Relaxed surfaces of SbMgNi (F-43m)

Miller indices refer to the conventional cell with roughly a = 6.0 Å. A slab's termination, or an adsorbate's site, needn't be the most stable one. Unless it was free, the lattice is the bulk crystal's, which may come from another functional.

A (110) slab (4 Mg, 4 Ni and 4 Sb atoms), relaxed in RPBE:
12
Lattice="4.3487 0 0 0 6.15 0 0 0 20.8431" pbc="T T F"
Sb 0 0.049 7.12
Mg 0 3.079 7.183
Ni 2.174 1.435 7.328
Sb 2.174 3.091 9.297
Ni 0 4.655 9.299
Mg 2.174 6.14 9.399
Mg 0 3.065 11.444
Sb 0 0.016 11.546
Ni 2.174 1.58 11.544
Ni 0 4.51 13.515
Mg 2.174 0.004 13.66
Sb 2.174 3.124 13.723

A (110) slab with H added as an adsorbate (1 H, 8 Mg, 8 Ni and 8 Sb atoms), relaxed in RPBE with the first 12 atoms held:
25
Lattice="4.3487 6.15 0 -4.3487 6.15 0 0 0 20.8431" pbc="T T F"
Sb 0 0.049 5.87
Mg 0 3.079 5.933
Sb 0 6.199 5.87
Mg 0 9.229 5.933
Ni -2.174 7.585 6.078
Ni 2.174 7.585 6.078
Sb -2.174 3.091 8.047
Sb 2.174 3.091 8.047
Ni 0 4.655 8.049
Ni 0 10.805 8.049
Mg -2.174 6.14 8.149
Mg 2.174 6.14 8.149
Sb 0 6.176 10.21
Mg 0 9.23 10.204
Sb 0 0.054 10.319
Mg 0 3.125 10.263
Ni -2.174 7.733 10.296
Ni 2.174 7.733 10.296
Ni -0.001 10.7 12.267
Sb -2.155 3.181 12.419
Sb 2.156 3.18 12.421
Ni -0.002 4.675 12.416
Mg -2.057 6.248 12.497
Mg 2.054 6.246 12.496
H 0.002 5.997 13.293
